Relaxed surfaces of Pr3InAu5 (Pmn21)

Miller indices refer to the conventional cell with roughly a = 4.8 Å, b = 7.2 Å, c = 24.8 Å. A slab's termination, or an adsorbate's site, needn't be the most stable one. Unless it was free, the lattice is the bulk crystal's, which may come from another functional.

A (112) slab with H added as an adsorbate (60 Au, 1 H, 12 In and 36 Pr atoms), relaxed in RPBE with the first 56 atoms held:
109
Lattice="8.7974 0 0 -3.6183 26.7729 0 0 0 27.3486" pbc="T T F"
In 7.238 9.171 6.508
Au -1.902 18.955 6.821
Au -2.126 21.857 7.009
Au 1.314 13.414 7.245
Au -0.379 6.63 7.326
Au 2.95 0.341 7.409
In 4.048 5.289 7.421
Pr -0.148 16.487 7.376
Pr 1.442 3.256 7.64
In 4.055 23.37 7.703
Pr 2.636 8.233 7.821
Au 0.587 10.684 7.934
Au 2.133 18.689 8.049
Pr 0.922 22.106 8.045
Au -1.366 24.461 8.112
Au 5.19 9.901 8.308
Au 2.674 15.821 8.292
Au 4.277 2.666 8.461
Pr 4.237 12.818 8.555
Au 6.704 14.639 8.924
Pr 2.09 26.137 8.852
Pr 5.275 17.613 9.01
Au 8.216 1.255 9.076
Pr 6.938 4.331 9.228
Au 5.325 7.111 9.215
In -0.453 19.261 9.268
Au 3.49 20.907 9.298
Au 1.322 5.752 9.462
Au 7.047 11.844 9.563
Au 4.912 25.228 9.741
Pr -0.434 8.463 9.898
Pr -2.397 21.965 9.977
Pr 0.919 13.795 10.181
Pr 2.433 0.465 10.363
In 2.144 10.598 10.355
Au -0.76 16.642 10.424
Au 0.172 23.938 10.48
Au 0.701 3.228 10.668
Au 3.914 15.073 10.73
Au 5.415 1.825 10.896
Au 2.596 7.852 10.911
Pr 2.26 17.832 10.983
Au 0.615 21.177 11.047
Pr 3.682 4.52 11.222
Pr 5.347 9.809 11.413
Au 4.76 19.831 11.641
Pr 3.184 23.263 11.63
Au 3.616 12.483 11.745
In 6.301 6.586 11.778
Au 1.45 26.001 11.945
Au -0.438 11.019 11.971
In -2.41 24.516 12.046
Pr 6.647 14.013 12.19
Au 5.241 17.088 12.177
Pr 8.093 0.697 12.414
Au 6.702 3.864 12.361
Au 0.471 15.853 12.8
Pr -0.985 18.897 12.838
Au 2.041 2.398 12.997
Pr 0.713 5.577 13.058
In 2.177 20.441 13.225
Au -2.915 21.928 13.197
Au -0.914 8.398 13.311
Au 3.756 7.05 13.378
Au 0.735 13.118 13.376
Pr 2.087 9.752 13.593
Au -1.286 26.458 13.689
Pr 0.198 23.155 13.76
Pr 3.39 15.025 14.014
In 4.826 11.933 14.168
Pr 5.027 1.622 14.271
Au 1.685 17.89 14.281
Au 2.785 25.211 14.294
Au 3.239 4.476 14.502
Au 6.309 16.199 14.601
Au 7.913 2.993 14.727
Au 5.033 9.181 14.734
Pr 4.759 19.144 14.834
Pr 6.237 5.757 14.959
Au 3.193 22.366 15.05
Pr -0.942 10.998 15.293
Pr -3.1 24.384 15.319
Au -1.472 20.914 15.466
Au 2.075 12.301 15.673
Pr 0.21 15.138 15.838
In -0.025 7.716 16.03
Au 7.781 0.329 16.106
Pr 1.745 1.944 16.062
Au 6.239 13.615 16.082
Au -1.003 18.127 16.154
In -0.165 25.739 16.161
Au 0.593 4.992 16.278
Pr 3.219 6.943 16.523
Pr 1.378 20.12 16.55
Au 1.847 9.682 16.735
Au 2.845 17.039 16.68
Au -0.062 22.977 16.849
Au 4.498 3.627 16.851
Au 6.268 8.604 17.206
Au 3.399 14.281 17.174
Au 5.069 0.867 17.344
Pr 4.506 11.241 17.27
Pr 2.627 24.539 17.253
In 5.115 21.876 17.382
H 0.865 3.609 17.64
Pr 5.656 16.315 17.556
Pr 7.334 2.997 17.702
Au 4.231 19.269 17.829
Au 5.897 5.897 17.969

A (112) slab with O added as an adsorbate (60 Au, 12 In, 1 O and 36 Pr atoms), relaxed in RPBE with the first 56 atoms held:
109
Lattice="8.7974 0 0 -3.6183 26.7729 0 0 0 27.3486" pbc="T T F"
In 7.238 9.171 6.508
Au -1.902 18.955 6.821
Au -2.126 21.857 7.009
Au 1.314 13.414 7.245
Au -0.379 6.63 7.326
Au 2.95 0.341 7.409
In 4.048 5.289 7.421
Pr -0.148 16.487 7.376
Pr 1.442 3.256 7.64
In 4.055 23.37 7.703
Pr 2.636 8.233 7.821
Au 0.587 10.684 7.934
Au 2.133 18.689 8.049
Pr 0.922 22.106 8.045
Au -1.366 24.461 8.112
Au 5.19 9.901 8.308
Au 2.674 15.821 8.292
Au 4.277 2.666 8.461
Pr 4.237 12.818 8.555
Au 6.704 14.639 8.924
Pr 2.09 26.137 8.852
Pr 5.275 17.613 9.01
Au 8.216 1.255 9.076
Pr 6.938 4.331 9.228
Au 5.325 7.111 9.215
In -0.453 19.261 9.268
Au 3.49 20.907 9.298
Au 1.322 5.752 9.462
Au 7.047 11.844 9.563
Au 4.912 25.228 9.741
Pr -0.434 8.463 9.898
Pr -2.397 21.965 9.977
Pr 0.919 13.795 10.181
Pr 2.433 0.465 10.363
In 2.144 10.598 10.355
Au -0.76 16.642 10.424
Au 0.172 23.938 10.48
Au 0.701 3.228 10.668
Au 3.914 15.073 10.73
Au 5.415 1.825 10.896
Au 2.596 7.852 10.911
Pr 2.26 17.832 10.983
Au 0.615 21.177 11.047
Pr 3.682 4.52 11.222
Pr 5.347 9.809 11.413
Au 4.76 19.831 11.641
Pr 3.184 23.263 11.63
Au 3.616 12.483 11.745
In 6.301 6.586 11.778
Au 1.45 26.001 11.945
Au -0.438 11.019 11.971
In -2.41 24.516 12.046
Pr 6.647 14.013 12.19
Au 5.241 17.088 12.177
Pr 8.093 0.697 12.414
Au 6.702 3.864 12.361
Au 0.474 15.857 12.798
Pr -0.981 18.888 12.849
Pr 0.724 5.617 12.933
Au 2.011 2.438 13.037
In 2.189 20.427 13.218
Au -2.915 21.919 13.203
Au -0.942 8.425 13.29
Au 3.78 7.07 13.368
Au 0.739 13.123 13.368
Pr 2.088 9.774 13.602
Pr 0.18 23.096 13.737
Au -1.335 26.503 13.655
Pr 3.398 15.044 14.017
Pr 4.974 1.69 14.227
In 4.822 11.944 14.174
Au 1.688 17.888 14.29
Au 2.726 25.104 14.265
Au 3.227 4.499 14.505
Au 6.316 16.223 14.604
Au 7.96 2.96 14.752
Au 5.019 9.192 14.764
Pr 4.758 19.149 14.844
Pr 6.25 5.737 14.967
Au 3.226 22.32 15.058
Pr -0.94 11.065 15.306
Pr -3.085 24.379 15.289
Au -1.468 20.907 15.477
Au 2.09 12.354 15.672
Pr 0.223 15.168 15.84
Au 7.702 0.298 15.874
Au 0.528 5.112 16.037
In -0.05 7.834 15.998
In -0.049 25.732 15.993
Au 6.236 13.654 16.074
Au -0.99 18.135 16.172
Pr 1.814 1.98 16.408
Pr 3.189 6.979 16.486
Pr 1.386 20.134 16.563
Au 1.864 9.743 16.742
Au 2.858 17.079 16.697
Au -0.087 22.992 16.847
Au 4.517 3.699 16.876
Au 6.315 8.725 17.229
Au 3.399 14.325 17.192
Pr 2.612 24.493 17.239
Au 5.107 0.903 17.278
Pr 4.516 11.305 17.299
In 5.148 21.903 17.4
Pr 5.669 16.344 17.569
Pr 7.467 3.004 17.838
Au 4.25 19.302 17.844
Au 5.853 6.012 17.956
O 0.666 2.327 18.22

A (112) slab with O added as an adsorbate (60 Au, 12 In, 1 O and 36 Pr atoms), relaxed in RPBE with the first 54 atoms held:
109
Lattice="8.7974 0 0 -3.6183 26.7729 0 0 0 27.3486" pbc="T T F"
Au 5.919 5.921 6.857
Au 4.311 19.228 7.061
Pr 7.34 2.997 7.174
Pr 5.784 16.281 7.342
Au 5.109 0.858 7.57
Pr 4.602 11.162 7.58
In 5.068 21.853 7.593
Pr 2.667 24.511 7.61
Au 6.471 8.589 7.661
Au 3.532 14.229 7.685
Au 4.524 3.633 7.98
Au -0.013 22.947 8.021
Au 1.928 9.626 8.096
Au 2.955 16.982 8.19
Pr 3.208 6.842 8.306
Pr 1.491 20.133 8.346
Au 0.615 4.976 8.569
Au -0.844 18.12 8.681
Au 7.807 0.328 8.779
Pr 1.796 1.891 8.839
In -0.067 25.705 8.791
Au 6.279 13.591 8.904
Pr 0.324 15.096 9.019
In 0.069 7.731 9.06
Au 2.127 12.257 9.108
Au -1.436 20.883 9.4
Pr -3.071 24.398 9.543
Pr -0.892 11.008 9.604
Pr 6.287 5.758 9.849
Pr 4.85 19.033 10.04
Au 3.205 22.378 9.977
Au 8.004 3.026 10.128
Au 5.186 9.053 10.112
Au 6.503 16.274 10.293
Au 3.291 4.429 10.355
Au 2.761 25.139 10.543
Au 1.829 17.843 10.599
Pr 5.023 1.666 10.66
In 4.733 11.799 10.668
Pr 3.509 14.995 10.842
Pr 0.175 23.108 11.132
Pr 2.148 9.69 11.233
Au -1.292 26.469 11.194
Au 0.874 13.076 11.434
Au 3.771 6.986 11.483
In 2.23 20.41 11.677
Au -2.862 21.945 11.689
Au 2.028 2.401 11.842
Au -0.881 8.43 11.765
Pr 0.675 5.545 11.913
Pr -0.941 18.894 12.032
Au 0.527 15.807 12.056
Pr 8.093 0.697 12.434
Au 6.702 3.864 12.487
Au 5.219 17.089 12.649
Pr 6.658 14.022 12.693
Au -0.51 11.061 12.797
In -2.326 24.521 12.855
Au 1.529 25.96 12.906
In 6.366 6.56 13.12
Au 3.574 12.351 13.137
Au 4.798 19.843 13.232
Pr 5.305 9.728 13.346
Pr 3.274 23.133 13.303
Pr 3.718 4.632 13.762
Au 5.449 1.788 13.948
Au 2.598 7.868 13.926
Pr 2.26 17.897 13.914
Au 0.658 21.008 13.926
Au 3.95 14.992 14.019
Au 1.002 3.169 14.341
Au 0.327 23.856 14.341
Pr 2.56 0.431 14.51
Au -0.611 16.627 14.506
Pr 0.975 13.648 14.564
Pr -0.402 8.593 14.926
In 2.424 10.489 14.992
Pr -2.278 21.965 14.962
Au 4.993 25.137 15.134
Au 1.044 5.848 15.183
Au 7.04 11.704 15.296
Pr 7.122 4.186 15.54
Au 5.275 7.098 15.622
Au 8.361 1.17 15.7
Pr 5.375 17.429 15.706
Au 3.652 20.851 15.714
In -0.407 19.177 15.852
Au -1.899 14.525 15.969
Pr 2.169 26.141 16.012
Pr 4.356 12.887 16.346
Au 4.449 2.913 16.36
Au 4.917 9.851 16.492
Au 2.769 15.742 16.465
Pr 1.071 22.081 16.841
Au -0.627 24.85 16.847
Au 2.236 18.618 16.911
Au 0.49 10.553 17.103
In 4.07 23.411 17.213
Pr 2.545 7.754 17.254
Au 6.072 19.95 17.29
Au 3.06 0.782 17.524
Pr 1.858 3.962 17.499
Au -0.688 6.527 17.462
Au 1.317 13.321 17.513
Pr 0.071 16.307 17.485
In 5.116 5.348 17.891
Au -2.003 22.644 17.91
In 6.996 9.152 18.246
O 2.888 5.774 18.321

A (112) slab with O added as an adsorbate (60 Au, 12 In, 1 O and 36 Pr atoms), relaxed in RPBE with the first 54 atoms held:
109
Lattice="8.7974 0 0 -3.6183 26.7729 0 0 0 27.3486" pbc="T T F"
Au 5.919 5.921 6.857
Au 4.311 19.228 7.061
Pr 7.34 2.997 7.174
Pr 5.784 16.281 7.342
Au 5.109 0.858 7.57
Pr 4.602 11.162 7.58
In 5.068 21.853 7.593
Pr 2.667 24.511 7.61
Au 6.471 8.589 7.661
Au 3.532 14.229 7.685
Au 4.524 3.633 7.98
Au -0.013 22.947 8.021
Au 1.928 9.626 8.096
Au 2.955 16.982 8.19
Pr 3.208 6.842 8.306
Pr 1.491 20.133 8.346
Au 0.615 4.976 8.569
Au -0.844 18.12 8.681
Au 7.807 0.328 8.779
Pr 1.796 1.891 8.839
In -0.067 25.705 8.791
Au 6.279 13.591 8.904
Pr 0.324 15.096 9.019
In 0.069 7.731 9.06
Au 2.127 12.257 9.108
Au -1.436 20.883 9.4
Pr -3.071 24.398 9.543
Pr -0.892 11.008 9.604
Pr 6.287 5.758 9.849
Pr 4.85 19.033 10.04
Au 3.205 22.378 9.977
Au 8.004 3.026 10.128
Au 5.186 9.053 10.112
Au 6.503 16.274 10.293
Au 3.291 4.429 10.355
Au 2.761 25.139 10.543
Au 1.829 17.843 10.599
Pr 5.023 1.666 10.66
In 4.733 11.799 10.668
Pr 3.509 14.995 10.842
Pr 0.175 23.108 11.132
Pr 2.148 9.69 11.233
Au -1.292 26.469 11.194
Au 0.874 13.076 11.434
Au 3.771 6.986 11.483
In 2.23 20.41 11.677
Au -2.862 21.945 11.689
Au 2.028 2.401 11.842
Au -0.881 8.43 11.765
Pr 0.675 5.545 11.913
Pr -0.941 18.894 12.032
Au 0.527 15.807 12.056
Pr 8.093 0.697 12.434
Au 6.702 3.864 12.487
Pr 6.677 13.964 12.649
Au 5.307 17.003 12.714
Au -0.477 11.044 12.801
In -2.455 24.522 12.846
Au 1.656 26.012 12.969
Au 3.6 12.357 13.142
Au 4.896 19.74 13.136
In 6.28 6.521 13.173
Pr 5.305 9.7 13.295
Pr 3.217 23.332 13.315
Pr 3.612 4.521 13.775
Au 0.601 21.097 13.835
Au 5.483 1.871 13.936
Pr 2.335 17.812 13.919
Au 2.406 7.576 13.983
Au 4.006 14.968 14.078
Au 0.68 3.002 14.215
Au 0.14 23.922 14.193
Pr 2.731 0.282 14.368
Au -0.601 16.662 14.506
Pr 1.015 13.653 14.565
In 2.392 10.39 14.787
Pr -0.474 8.531 14.897
Pr -2.382 21.862 14.947
Au 3.287 20.773 15.169
Au 5.19 25.785 15.159
Au 7.029 11.681 15.262
Au 1.129 5.447 15.709
Au 5.096 6.888 15.73
Au -1.894 14.508 15.837
In -0.243 19.241 15.759
Pr 6.913 4.21 15.859
Pr 5.476 17.572 15.883
Au 4.094 2.615 16.318
Pr 4.361 12.801 16.315
Pr 6.447 0.415 16.413
Au 4.906 9.75 16.382
Au 3.678 23.712 16.403
Au 2.883 15.791 16.513
Au -1.388 24.326 16.625
Pr 0.997 22.279 16.744
Au 0.561 10.746 16.906
Au 2.298 18.621 16.949
O 7.577 2.285 17.131
Pr 1.05 2.414 17.117
Pr 2.396 8.022 17.128
Au 3.264 0.069 17.385
In 3.603 5.055 17.49
Au -0.691 6.969 17.46
Au 1.43 13.401 17.532
Pr 0.079 16.342 17.497
Au -2.257 20.154 17.514
In 3.926 20.991 17.958
In 7.032 9.59 18.181
Au -2.364 17.508 18.778

A (112) slab (60 Au, 12 In and 36 Pr atoms), relaxed in RPBE with the first 56 atoms held:
108
Lattice="8.7974 0 0 -3.6183 26.7729 0 0 0 27.3486" pbc="T T F"
In 7.238 9.171 6.508
Au -1.902 18.955 6.821
Au -2.126 21.857 7.009
Au 1.314 13.414 7.245
Au -0.379 6.63 7.326
Au 2.95 0.341 7.409
In 4.048 5.289 7.421
Pr -0.148 16.487 7.376
Pr 1.442 3.256 7.64
In 4.055 23.37 7.703
Pr 2.636 8.233 7.821
Au 0.587 10.684 7.934
Au 2.133 18.689 8.049
Pr 0.922 22.106 8.045
Au -1.366 24.461 8.112
Au 5.19 9.901 8.308
Au 2.674 15.821 8.292
Au 4.277 2.666 8.461
Pr 4.237 12.818 8.555
Au 6.704 14.639 8.924
Pr 2.09 26.137 8.852
Pr 5.275 17.613 9.01
Au 8.216 1.255 9.076
Pr 6.938 4.331 9.228
Au 5.325 7.111 9.215
In -0.453 19.261 9.268
Au 3.49 20.907 9.298
Au 1.322 5.752 9.462
Au 7.047 11.844 9.563
Au 4.912 25.228 9.741
Pr -0.434 8.463 9.898
Pr -2.397 21.965 9.977
Pr 0.919 13.795 10.181
Pr 2.433 0.465 10.363
In 2.144 10.598 10.355
Au -0.76 16.642 10.424
Au 0.172 23.938 10.48
Au 0.701 3.228 10.668
Au 3.914 15.073 10.73
Au 5.415 1.825 10.896
Au 2.596 7.852 10.911
Pr 2.26 17.832 10.983
Au 0.615 21.177 11.047
Pr 3.682 4.52 11.222
Pr 5.347 9.809 11.413
Au 4.76 19.831 11.641
Pr 3.184 23.263 11.63
Au 3.616 12.483 11.745
In 6.301 6.586 11.778
Au 1.45 26.001 11.945
Au -0.438 11.019 11.971
In -2.41 24.516 12.046
Pr 6.647 14.013 12.19
Au 5.241 17.088 12.177
Pr 8.093 0.697 12.414
Au 6.702 3.864 12.361
Au 0.476 15.852 12.798
Pr -0.984 18.892 12.839
Au 2.043 2.4 12.976
Pr 0.717 5.562 13.013
In 2.178 20.445 13.229
Au -2.914 21.931 13.196
Au -0.924 8.406 13.278
Au 3.751 7.041 13.385
Au 0.74 13.116 13.377
Pr 2.094 9.738 13.602
Au -1.293 26.462 13.683
Pr 0.209 23.165 13.758
Pr 3.397 15.028 14.016
In 4.828 11.925 14.165
Pr 5.026 1.631 14.257
Au 1.69 17.892 14.278
Au 2.798 25.223 14.302
Au 3.247 4.459 14.482
Au 6.317 16.205 14.599
Au 7.898 2.969 14.739
Au 5.024 9.169 14.748
Pr 4.762 19.144 14.836
Pr 6.249 5.77 14.985
Au 3.2 22.375 15.053
Pr -0.932 11.015 15.296
Pr -3.08 24.372 15.333
Au -1.475 20.925 15.47
Au 2.088 12.303 15.67
Pr 0.216 15.146 15.834
Pr 1.748 1.919 15.996
In -0.01 7.734 15.975
Au 7.813 0.322 16.145
Au 6.247 13.617 16.069
In -0.127 25.743 16.137
Au -1.009 18.138 16.154
Au 0.557 4.962 16.277
Pr 3.168 6.869 16.532
Pr 1.377 20.123 16.547
Au 1.878 9.677 16.732
Au 2.847 17.033 16.675
Au -0.058 22.986 16.849
Au 4.485 3.643 16.856
Au 6.329 8.62 17.185
Au 3.408 14.275 17.178
Au 5.085 0.874 17.341
Pr 4.53 11.241 17.27
Pr 2.639 24.542 17.26
In 5.115 21.872 17.393
Pr 5.66 16.313 17.551
Pr 7.3 3.005 17.703
Au 4.223 19.265 17.829
Au 5.872 5.93 17.977

A (110) slab (60 Au, 12 In and 36 Pr atoms), relaxed in RPBE with the first 36 atoms held:
108
Lattice="8.7974 0 0 0 25.5438 0 0 0 26.9433" pbc="T T F"
Pr 1.885 4.155 11.797
Pr 6.271 8.16 11.789
Pr 6.383 25.147 11.862
Pr 2.148 12.376 11.968
Pr 6.647 16.927 12.032
Pr 2.26 20.932 12.04
Au 7.658 2.894 12.685
Au 3.291 7.093 12.705
Au 3.346 24.204 12.741
Au 8.004 5.686 12.909
Au 7.916 11.333 12.852
Au 3.616 15.6 12.915
Au 8.037 19.964 12.93
In 3.798 1.447 13.033
Au 3.771 9.87 13.016
Au 8.36 14.136 13.138
Au 3.914 18.376 13.108
In 8.438 22.736 13.189
Pr 0.595 0.377 13.805
Pr 5.023 4.548 13.824
Pr 0.675 8.625 13.857
Pr 5.347 13.148 14.033
Pr 0.919 17.32 14.015
Pr 5.267 21.396 13.982
In 6.301 9.964 14.65
Au 6.38 1.364 14.7
Au 2.028 5.604 14.731
In 2.144 14.219 14.806
Au 2.17 22.642 14.823
Au 2.326 2.828 14.923
Au 6.702 7.192 14.909
Au 6.735 18.458 14.93
Au 6.823 24.105 14.987
Au 2.596 11.432 15.098
Au 2.651 19.865 15.133
Au 7.082 15.666 15.154
Pr 8.742 8.166 7.998
Pr 4.234 4.162 8.126
Pr 4.726 20.964 8.221
Pr 0.036 25.265 8.152
Pr 4.462 12.175 8.256
Pr 0.264 16.817 8.394
In 6.211 1.472 8.597
Au 6.055 6.839 8.623
Au 1.616 2.673 8.713
Au 1.763 10.988 8.68
In 2.083 22.708 8.717
Au 6.157 23.972 8.729
Au 1.701 5.67 8.839
Au 1.949 19.784 8.811
Au 6.277 9.758 9.032
Au 6.332 15.6 8.965
Au 6.531 18.486 9.009
Au 2.08 14.041 9.139
Pr 3.268 8.499 9.82
Pr 3.243 0.132 9.897
Pr 7.589 4.393 9.87
Pr 7.882 21.298 10.014
Pr 7.876 13.145 10.099
Pr 3.462 17.348 10.15
In 0.052 9.968 10.631
In 4.647 14.22 10.727
Au 0.131 1.301 10.752
Au 4.906 2.721 10.819
Au 4.62 5.557 10.782
Au 4.617 22.667 10.758
Au 0.457 7.18 10.886
Au 0.507 18.47 10.929
Au 0.651 23.985 10.899
Au 5.183 11.422 11.11
Au 5.203 19.893 11.101
Au 0.868 15.653 11.17
Pr 8.135 4.269 15.801
Pr 3.687 8.229 15.816
Pr 3.823 25.202 15.805
Pr 8.343 12.448 15.948
Pr 4.081 16.914 15.968
Pr 8.474 20.926 16.024
Au 5.33 3.072 16.657
Au 0.897 24.35 16.683
Au 0.837 7.049 16.802
Au 0.977 9.815 16.844
Au 5.107 11.146 16.927
Au 0.862 15.506 16.937
Au 5.473 20.016 16.896
Au 5.773 13.973 17.031
Au 5.473 5.832 17.063
Au 1.378 18.293 17.135
In 1.324 1.491 17.235
In 5.892 22.7 17.331
Pr 7.005 0.336 17.648
Pr 2.729 4.6 17.666
Pr 6.994 8.644 17.747
Pr 2.787 21.489 17.812
Pr 2.922 13.302 17.91
Pr 7.297 17.395 17.872
Au 3.87 1.498 18.434
Au 8.318 3.002 18.636
Au 7.975 5.736 18.628
Au 8.399 22.786 18.589
Au 3.908 18.501 18.653
Au 4.124 24.29 18.716
Au 4.051 7.578 18.759
Au 0.44 11.771 18.88
Au 4.69 15.825 18.887
Au 0.069 20.051 18.941
In 3.07 10.153 18.97
In 7.944 14.251 19.033

A (110) slab (60 Au, 12 In and 36 Pr atoms), relaxed in RPBE with the first 54 atoms held:
108
Lattice="8.7974 0 0 0 25.5438 0 0 0 26.9433" pbc="T T F"
Pr 8.742 8.166 6.748
Pr 4.234 4.162 6.876
Pr 0.036 25.265 6.902
Pr 4.462 12.175 7.006
Pr 4.726 20.964 6.971
Pr 0.264 16.817 7.144
In 6.211 1.472 7.347
Au 6.055 6.839 7.373
Au 1.763 10.988 7.43
Au 1.616 2.673 7.463
In 2.083 22.708 7.467
Au 6.157 23.972 7.479
Au 1.701 5.67 7.589
Au 1.949 19.784 7.561
Au 6.332 15.6 7.715
Au 6.277 9.758 7.782
Au 6.531 18.486 7.759
Au 2.08 14.041 7.889
Pr 3.243 0.132 8.647
Pr 7.589 4.393 8.62
Pr 3.268 8.499 8.57
Pr 7.876 13.145 8.849
Pr 7.882 21.298 8.764
Pr 3.462 17.348 8.9
In 0.052 9.968 9.381
Au 0.131 1.301 9.502
Au 4.62 5.557 9.532
In 4.647 14.22 9.477
Au 4.617 22.667 9.508
Au 4.906 2.721 9.569
Au 0.457 7.18 9.636
Au 0.651 23.985 9.649
Au 0.507 18.47 9.679
Au 5.183 11.422 9.86
Au 0.868 15.653 9.92
Au 5.203 19.893 9.851
Pr 1.885 4.155 10.547
Pr 6.271 8.16 10.539
Pr 6.383 25.147 10.612
Pr 2.148 12.376 10.718
Pr 6.647 16.927 10.782
Pr 2.26 20.932 10.79
Au 7.658 2.894 11.435
Au 3.291 7.093 11.455
Au 3.346 24.204 11.491
Au 7.916 11.333 11.602
Au 8.004 5.686 11.659
Au 3.616 15.6 11.665
Au 8.037 19.964 11.68
In 3.798 1.447 11.783
Au 3.771 9.87 11.766
Au 8.36 14.136 11.888
Au 3.914 18.376 11.858
In 8.438 22.736 11.939
Pr 5.101 4.488 12.632
Pr 0.718 8.561 12.611
Pr 0.614 0.333 12.652
Pr 5.334 13.099 12.695
Pr 0.89 17.307 12.798
Pr 5.234 21.348 12.782
Au 6.466 1.285 13.447
Au 2.249 5.542 13.512
In 6.423 9.976 13.476
In 2.198 14.22 13.576
Au 2.208 22.628 13.616
Au 6.817 7.214 13.668
Au 6.744 18.443 13.679
Au 2.418 2.741 13.842
Au 2.637 11.446 13.837
Au 7.07 15.647 13.911
Au 2.61 19.836 13.878
Au 6.826 23.982 13.855
Pr 8.303 4.275 14.531
Pr 3.796 8.24 14.565
Pr 3.87 25.2 14.558
Pr 8.36 12.482 14.69
Pr 4.09 16.888 14.719
Pr 8.446 20.951 14.785
Au 5.538 3.04 15.464
Au 0.997 7.034 15.542
Au 0.991 24.326 15.531
Au 1.048 9.818 15.558
Au 5.122 11.08 15.725
Au 5.723 13.915 15.706
Au 0.842 15.452 15.707
Au 5.465 19.964 15.679
Au 5.629 5.818 15.812
Au 1.385 18.249 15.897
In 1.383 1.461 16.179
In 5.855 22.634 16.223
Pr 7.063 0.225 16.439
Pr 2.907 4.573 16.449
Pr 7.13 8.622 16.522
Pr 7.302 17.377 16.621
Pr 2.767 21.413 16.585
Pr 2.909 13.23 16.671
Au 4.002 1.487 17.205
Au 8.182 2.946 17.343
Au 8.169 5.714 17.376
Au 3.916 18.414 17.428
Au 8.399 22.766 17.39
Au 4.169 7.548 17.506
Au 3.995 24.247 17.46
Au 0.362 11.725 17.606
Au 4.741 15.746 17.633
In 3.058 10.075 17.747
Au 0.05 20.017 17.689
In 7.841 14.205 17.791

A (110) slab with H added as an adsorbate (60 Au, 1 H, 12 In and 36 Pr atoms), relaxed in RPBE with the first 54 atoms held:
109
Lattice="8.7974 0 0 0 25.5438 0 0 0 26.9433" pbc="T T F"
In 3.07 10.153 6.723
In 7.944 14.251 6.66
Au 0.44 11.771 6.814
Au 4.69 15.825 6.807
Au 0.069 20.051 6.752
Au 4.051 7.578 6.934
Au 3.908 18.501 7.041
Au 4.124 24.29 6.978
Au 8.318 3.002 7.057
Au 7.975 5.736 7.066
Au 8.399 22.786 7.105
Au 3.87 1.498 7.259
Pr 2.922 13.302 7.783
Pr 7.297 17.395 7.821
Pr 6.994 8.644 7.946
Pr 2.787 21.489 7.881
Pr 7.005 0.336 8.046
Pr 2.729 4.6 8.027
In 5.892 22.7 8.363
In 1.324 1.491 8.458
Au 5.473 5.832 8.631
Au 1.378 18.293 8.558
Au 5.773 13.973 8.662
Au 0.977 9.815 8.85
Au 5.107 11.146 8.766
Au 0.862 15.506 8.756
Au 5.473 20.016 8.798
Au 0.837 7.049 8.891
Au 5.33 3.072 9.036
Au 0.897 24.35 9.01
Pr 8.343 12.448 9.746
Pr 4.081 16.914 9.725
Pr 8.474 20.926 9.67
Pr 8.135 4.269 9.893
Pr 3.687 8.229 9.878
Pr 3.823 25.202 9.889
Au 7.082 15.666 10.539
Au 2.596 11.432 10.596
Au 2.651 19.865 10.56
Au 6.823 24.105 10.706
Au 2.326 2.828 10.77
Au 6.702 7.192 10.785
Au 6.735 18.458 10.763
In 2.144 14.219 10.888
Au 2.17 22.642 10.871
Au 6.38 1.364 10.993
Au 2.028 5.604 10.962
In 6.301 9.964 11.044
Pr 5.347 13.148 11.66
Pr 0.919 17.32 11.679
Pr 5.267 21.396 11.712
Pr 0.675 8.625 11.836
Pr 0.595 0.377 11.888
Pr 5.023 4.548 11.869
Au 8.363 14.111 12.536
Au 3.898 18.414 12.608
In 8.402 22.746 12.555
In 3.76 1.452 12.718
Au 3.746 9.863 12.661
Au 7.913 5.672 12.817
Au 3.603 15.619 12.775
Au 8.003 19.973 12.768
Au 7.897 11.286 12.92
Au 3.33 24.199 12.945
Au 7.664 2.87 12.983
Au 3.188 7.119 13.066
Pr 6.648 16.974 13.647
Pr 2.127 12.324 13.685
Pr 2.241 21.021 13.717
Pr 1.797 4.175 13.833
Pr 6.146 8.148 13.911
Pr 6.363 25.219 13.881
Au 0.845 15.697 14.482
Au 5.213 11.409 14.573
Au 5.185 19.917 14.615
Au 0.418 7.16 14.805
Au 0.511 18.504 14.769
Au 4.462 5.492 14.939
In 4.73 14.244 14.863
Au 0.62 23.975 14.85
Au 0.093 1.284 14.974
Au 4.833 2.662 14.952
Au 4.611 22.691 14.958
In 8.726 9.941 15.231
Pr 7.953 13.241 15.56
Pr 3.465 17.345 15.576
Pr 7.845 21.282 15.711
Pr 7.431 4.279 15.786
Pr 3.211 0.068 15.86
Pr 3.105 8.507 16.086
Au 2.254 14.382 16.591
Au 6.112 9.624 16.697
Au 1.823 11.464 16.654
Au 6.459 18.432 16.693
Au 1.483 5.355 16.762
Au 6.326 15.533 16.821
Au 1.924 19.776 16.913
In 2.042 22.677 17.041
Au 6.122 23.917 17.033
In 6.154 1.392 17.191
Au 1.524 2.434 17.174
Au 5.774 6.676 17.173
Pr 0.257 16.857 17.318
Pr 4.607 12.356 17.374
Pr 4.701 20.956 17.506
Pr 4.103 3.994 17.625
Pr 8.791 25.197 17.627
Pr 8.536 7.834 17.682
H 1.897 8.43 18.023
